Relaxed structures from a DFT study of the reaction SiF4(g) → SiF3* + F* (dissociative adsorption) at two neighbouring atoms of a step's edge (bare C and bare C) on otherwise H-covered 4H-SiC(0001) with bilayer steps

They can include metastable forms and reference structures, such as a clean host or a free molecule. Learned potentials proposed many of the starting structures, and made any amorphous part.

A slab (C80F4H62Si81), relaxed in r2SCAN+rVV10 with the first 96 atoms held:
227
Lattice="12.2996 0 0 0 21.3035 0 0 0 22.5" pbc="T T F"
H 0 1.775 6
H 3.075 1.775 6
H 6.15 1.775 6
H 9.225 1.775 6
H 1.537 4.438 6
H 4.612 4.438 6
H 7.687 4.438 6
H 10.762 4.438 6
H 0 7.101 6
H 3.075 7.101 6
H 6.15 7.101 6
H 9.225 7.101 6
H 1.537 9.764 6
H 4.612 9.764 6
H 7.687 9.764 6
H 10.762 9.764 6
H 0 12.427 6
H 3.075 12.427 6
H 6.15 12.427 6
H 9.225 12.427 6
H 1.537 15.09 6
H 4.612 15.09 6
H 7.687 15.09 6
H 10.762 15.09 6
H 0 17.753 6
H 3.075 17.753 6
H 6.15 17.753 6
H 9.225 17.753 6
H 1.537 20.416 6
H 4.612 20.416 6
H 7.687 20.416 6
H 10.762 20.416 6
C 0 1.775 7.08
C 3.075 1.775 7.08
C 6.15 1.775 7.08
C 9.225 1.775 7.08
C 1.537 4.438 7.08
C 4.612 4.438 7.08
C 7.687 4.438 7.08
C 10.762 4.438 7.08
C 0 7.101 7.08
C 3.075 7.101 7.08
C 6.15 7.101 7.08
C 9.225 7.101 7.08
C 1.537 9.764 7.08
C 4.612 9.764 7.08
C 7.687 9.764 7.08
C 10.762 9.764 7.08
C 0 12.427 7.08
C 3.075 12.427 7.08
C 6.15 12.427 7.08
C 9.225 12.427 7.08
C 1.537 15.09 7.08
C 4.612 15.09 7.08
C 7.687 15.09 7.08
C 10.762 15.09 7.08
C 0 17.753 7.08
C 3.075 17.753 7.08
C 6.15 17.753 7.08
C 9.225 17.753 7.08
C 1.537 20.416 7.08
C 4.612 20.416 7.08
C 7.687 20.416 7.08
C 10.762 20.416 7.08
Si 0 0 7.707
Si 3.075 0 7.707
Si 6.15 0 7.707
Si 9.225 0 7.707
Si 1.537 2.663 7.707
Si 4.612 2.663 7.707
Si 7.687 2.663 7.707
Si 10.762 2.663 7.707
Si 0 5.326 7.707
Si 3.075 5.326 7.707
Si 6.15 5.326 7.707
Si 9.225 5.326 7.707
Si 1.537 7.989 7.707
Si 4.612 7.989 7.707
Si 7.687 7.989 7.707
Si 10.762 7.989 7.707
Si 0 10.652 7.707
Si 3.075 10.652 7.707
Si 6.15 10.652 7.707
Si 9.225 10.652 7.707
Si 1.537 13.315 7.707
Si 4.612 13.315 7.707
Si 7.687 13.315 7.707
Si 10.762 13.315 7.707
Si 0 15.978 7.707
Si 3.075 15.978 7.707
Si 6.15 15.978 7.707
Si 9.225 15.978 7.707
Si 1.537 18.641 7.707
Si 4.612 18.641 7.707
Si 7.687 18.641 7.707
Si 10.762 18.641 7.707
C 0 0.005 9.545
C 3.076 0.004 9.546
C 6.15 0.004 9.546
C 9.225 0.004 9.545
C 1.539 2.646 9.578
C 4.614 2.647 9.578
C 7.688 2.645 9.577
C 10.762 2.647 9.578
C 0.002 5.293 9.6
C 3.077 5.294 9.601
C 6.154 5.294 9.596
C 9.224 5.296 9.599
C 1.541 7.966 9.604
C 4.615 7.964 9.608
C 7.689 7.995 9.633
C 10.765 7.962 9.598
C 0.003 10.641 9.61
C 3.078 10.647 9.614
C 9.227 10.646 9.623
C 6.152 10.651 9.622
C 1.531 13.322 9.589
C 4.596 13.33 9.574
C 7.686 13.322 9.591
C 10.764 13.323 9.59
C -0.001 15.996 9.599
C 3.072 15.997 9.599
C 6.149 15.994 9.599
C 9.224 15.994 9.599
C 1.537 18.677 9.649
C 4.612 18.675 9.649
C 7.687 18.675 9.649
C 10.762 18.676 9.648
Si 0.001 1.753 10.171
Si 3.076 1.752 10.172
Si 6.151 1.751 10.171
Si 9.226 1.752 10.171
Si 1.539 4.395 10.229
Si 4.615 4.396 10.227
Si 7.69 4.394 10.227
Si 10.763 4.397 10.228
Si 0.003 7.06 10.232
Si 3.075 7.061 10.233
Si 6.157 7.061 10.227
Si 9.227 7.065 10.23
Si 1.542 9.744 10.247
Si 4.616 9.746 10.23
Si 10.768 9.735 10.241
Si -0.001 12.43 10.206
Si 3.069 12.441 10.21
Si 9.229 12.438 10.199
Si 6.127 12.451 10.191
Si 1.535 15.1 10.213
Si 4.609 15.101 10.211
Si 7.686 15.1 10.217
Si 10.762 15.102 10.214
Si 0 17.771 10.245
Si 3.074 17.771 10.245
Si 6.149 17.769 10.245
Si 9.225 17.77 10.245
Si 7.689 9.788 10.309
Si 1.538 20.494 10.256
Si 4.613 20.492 10.256
Si 7.688 20.492 10.256
Si 10.763 20.493 10.255
H 6.049 12.524 11.647
H 3.048 12.497 11.694
H 9.261 12.475 11.684
H 12.295 12.46 11.698
H 1.534 15.09 11.703
H 4.61 15.083 11.7
H 7.689 15.094 11.705
H 10.762 15.089 11.703
H 0 17.737 11.736
H 3.074 17.738 11.736
H 6.149 17.736 11.736
H 9.225 17.736 11.736
C 0.002 1.58 12.047
C 3.077 1.58 12.047
C 6.152 1.579 12.047
C 9.228 1.578 12.047
C 1.541 4.282 12.115
C 4.617 4.283 12.114
C 7.693 4.276 12.113
C 10.765 4.284 12.115
C 0.009 6.978 12.119
C 3.081 6.975 12.121
C 6.164 6.959 12.101
C 9.227 6.973 12.111
C 1.546 9.629 12.123
C 4.631 9.581 12.125
C 10.775 9.603 12.106
Si 1.539 0.512 12.346
Si 4.614 0.51 12.346
Si 7.689 0.51 12.346
Si 10.765 0.51 12.345
C 7.694 9.722 12.27
H 10.782 10.611 12.536
H 1.551 10.637 12.559
Si 9.23 3.35 12.718
Si 0.003 3.353 12.718
Si 3.079 3.352 12.718
Si 6.154 3.351 12.718
Si 1.541 6.067 12.734
Si 4.619 6.068 12.732
Si 7.697 6.058 12.728
Si 10.771 6.072 12.732
Si 0.011 8.753 12.749
Si 3.061 8.739 12.764
Si 6.163 8.693 12.782
Si 9.262 8.726 12.768
F 4.674 10.889 12.753
F 7.289 12.553 13.284
Si 7.819 11.093 13.534
H 1.539 21.196 13.697
H 4.614 21.194 13.697
H 7.689 21.194 13.697
H 10.765 21.194 13.697
F 9.323 11.342 13.977
H 0.002 3.346 14.208
H 3.081 3.346 14.208
H 6.154 3.345 14.208
H 9.229 3.344 14.208
H 1.543 6.08 14.225
H 4.631 6.086 14.222
H 7.691 6.085 14.218
H 10.763 6.086 14.223
H 0.004 8.757 14.238
H 3.09 8.775 14.25
H 6.062 8.601 14.255
H 9.293 8.666 14.255
F 7.1 10.648 14.866

A slab (C80F4H62Si81, net moment 2 μB), relaxed in r2SCAN+rVV10 with the first 96 atoms held:
227
Lattice="12.2996 0 0 0 21.3035 0 0 0 22.5" pbc="T T F"
H 0 1.775 6
H 3.075 1.775 6
H 6.15 1.775 6
H 9.225 1.775 6
H 1.537 4.438 6
H 4.612 4.438 6
H 7.687 4.438 6
H 10.762 4.438 6
H 0 7.101 6
H 3.075 7.101 6
H 6.15 7.101 6
H 9.225 7.101 6
H 1.537 9.764 6
H 4.612 9.764 6
H 7.687 9.764 6
H 10.762 9.764 6
H 0 12.427 6
H 3.075 12.427 6
H 6.15 12.427 6
H 9.225 12.427 6
H 1.537 15.09 6
H 4.612 15.09 6
H 7.687 15.09 6
H 10.762 15.09 6
H 0 17.753 6
H 3.075 17.753 6
H 6.15 17.753 6
H 9.225 17.753 6
H 1.537 20.416 6
H 4.612 20.416 6
H 7.687 20.416 6
H 10.762 20.416 6
C 0 1.775 7.08
C 3.075 1.775 7.08
C 6.15 1.775 7.08
C 9.225 1.775 7.08
C 1.537 4.438 7.08
C 4.612 4.438 7.08
C 7.687 4.438 7.08
C 10.762 4.438 7.08
C 0 7.101 7.08
C 3.075 7.101 7.08
C 6.15 7.101 7.08
C 9.225 7.101 7.08
C 1.537 9.764 7.08
C 4.612 9.764 7.08
C 7.687 9.764 7.08
C 10.762 9.764 7.08
C 0 12.427 7.08
C 3.075 12.427 7.08
C 6.15 12.427 7.08
C 9.225 12.427 7.08
C 1.537 15.09 7.08
C 4.612 15.09 7.08
C 7.687 15.09 7.08
C 10.762 15.09 7.08
C 0 17.753 7.08
C 3.075 17.753 7.08
C 6.15 17.753 7.08
C 9.225 17.753 7.08
C 1.537 20.416 7.08
C 4.612 20.416 7.08
C 7.687 20.416 7.08
C 10.762 20.416 7.08
Si 0 0 7.707
Si 3.075 0 7.707
Si 6.15 0 7.707
Si 9.225 0 7.707
Si 1.537 2.663 7.707
Si 4.612 2.663 7.707
Si 7.687 2.663 7.707
Si 10.762 2.663 7.707
Si 0 5.326 7.707
Si 3.075 5.326 7.707
Si 6.15 5.326 7.707
Si 9.225 5.326 7.707
Si 1.537 7.989 7.707
Si 4.612 7.989 7.707
Si 7.687 7.989 7.707
Si 10.762 7.989 7.707
Si 0 10.652 7.707
Si 3.075 10.652 7.707
Si 6.15 10.652 7.707
Si 9.225 10.652 7.707
Si 1.537 13.315 7.707
Si 4.612 13.315 7.707
Si 7.687 13.315 7.707
Si 10.762 13.315 7.707
Si 0 15.978 7.707
Si 3.075 15.978 7.707
Si 6.15 15.978 7.707
Si 9.225 15.978 7.707
Si 1.537 18.641 7.707
Si 4.612 18.641 7.707
Si 7.687 18.641 7.707
Si 10.762 18.641 7.707
C 0 0.006 9.546
C 3.075 0.007 9.546
C 6.15 0.007 9.546
C 9.225 0.006 9.546
C 1.537 2.65 9.578
C 10.762 2.649 9.578
C 4.612 2.65 9.579
C 7.687 2.65 9.579
C 0 5.298 9.601
C 3.074 5.298 9.603
C 6.15 5.298 9.603
C 9.225 5.298 9.602
C 1.538 7.969 9.604
C 4.613 7.963 9.599
C 7.687 7.963 9.599
C 10.762 7.969 9.604
C 0 10.645 9.609
C 3.074 10.646 9.607
C 6.15 10.647 9.605
C 9.227 10.646 9.606
C 1.539 13.32 9.597
C 4.613 13.32 9.597
C 7.686 13.321 9.596
C 10.761 13.32 9.597
C 0 15.994 9.6
C 3.075 15.994 9.6
C 6.149 15.995 9.598
C 9.225 15.995 9.599
C 1.538 18.676 9.649
C 4.613 18.677 9.65
C 7.687 18.677 9.65
C 10.762 18.677 9.649
Si 0 1.756 10.172
Si 3.075 1.757 10.172
Si 6.15 1.757 10.172
Si 9.225 1.757 10.172
Si 1.537 4.401 10.231
Si 4.612 4.402 10.232
Si 7.688 4.402 10.232
Si 10.763 4.4 10.23
Si 0 7.067 10.235
Si 3.074 7.068 10.238
Si 6.15 7.068 10.241
Si 9.226 7.067 10.238
Si 1.538 9.746 10.245
Si 10.762 9.745 10.246
Si 4.613 9.754 10.232
Si 7.687 9.753 10.232
Si 0 12.429 10.207
Si 3.077 12.428 10.212
Si 6.151 12.428 10.214
Si 9.222 12.428 10.208
Si 1.538 15.1 10.214
Si 4.613 15.1 10.214
Si 7.687 15.102 10.214
Si 10.761 15.101 10.215
Si 0 17.771 10.245
Si 3.075 17.771 10.245
Si 6.15 17.771 10.245
Si 9.225 17.771 10.245
Si 1.538 20.496 10.257
Si 4.613 20.497 10.257
Si 7.687 20.497 10.257
Si 10.762 20.496 10.257
H 6.153 12.442 11.706
H 0 12.463 11.699
H 3.083 12.45 11.704
H 9.215 12.45 11.7
H 1.537 15.094 11.705
H 4.614 15.095 11.705
H 7.685 15.1 11.702
H 10.76 15.093 11.706
H 0 17.736 11.736
H 3.075 17.736 11.736
H 6.151 17.732 11.737
H 9.225 17.735 11.736
C 0 1.585 12.048
C 3.075 1.587 12.048
C 6.15 1.589 12.048
C 9.225 1.587 12.048
C 1.536 4.291 12.118
C 4.611 4.294 12.119
C 7.689 4.294 12.119
C 10.764 4.291 12.118
C 0 6.993 12.122
C 3.067 6.989 12.128
C 6.15 6.983 12.131
C 9.232 6.988 12.127
C 4.608 9.505 12.063
C 7.693 9.504 12.062
C 1.532 9.643 12.121
C 10.768 9.642 12.121
Si 1.538 0.518 12.347
Si 4.613 0.52 12.347
Si 7.687 0.52 12.347
Si 10.762 0.518 12.347
H 1.526 10.658 12.542
H 10.77 10.655 12.546
Si 0 3.36 12.72
Si 3.074 3.362 12.72
Si 6.15 3.364 12.721
Si 9.226 3.362 12.72
Si 1.531 6.082 12.739
Si 4.607 6.085 12.742
Si 7.694 6.085 12.742
Si 10.768 6.082 12.738
Si 0 8.771 12.751
Si 3.061 8.78 12.761
Si 6.15 8.79 12.773
Si 9.239 8.779 12.762
H 1.538 21.201 13.698
H 4.613 21.204 13.699
H 7.687 21.203 13.699
H 10.762 21.201 13.698
F 7.865 13.905 14.094
H 0 3.348 14.21
H 3.073 3.35 14.21
H 9.227 3.35 14.21
H 6.15 3.352 14.211
H 1.528 6.088 14.23
H 4.604 6.09 14.234
H 7.696 6.091 14.233
H 10.771 6.088 14.23
H 0 8.77 14.242
H 3.076 8.787 14.251
H 6.151 8.786 14.26
H 9.221 8.775 14.251
F 6.629 11.689 14.356
F 9.182 11.74 14.374
Si 7.885 12.508 14.785
F 7.874 12.693 16.333
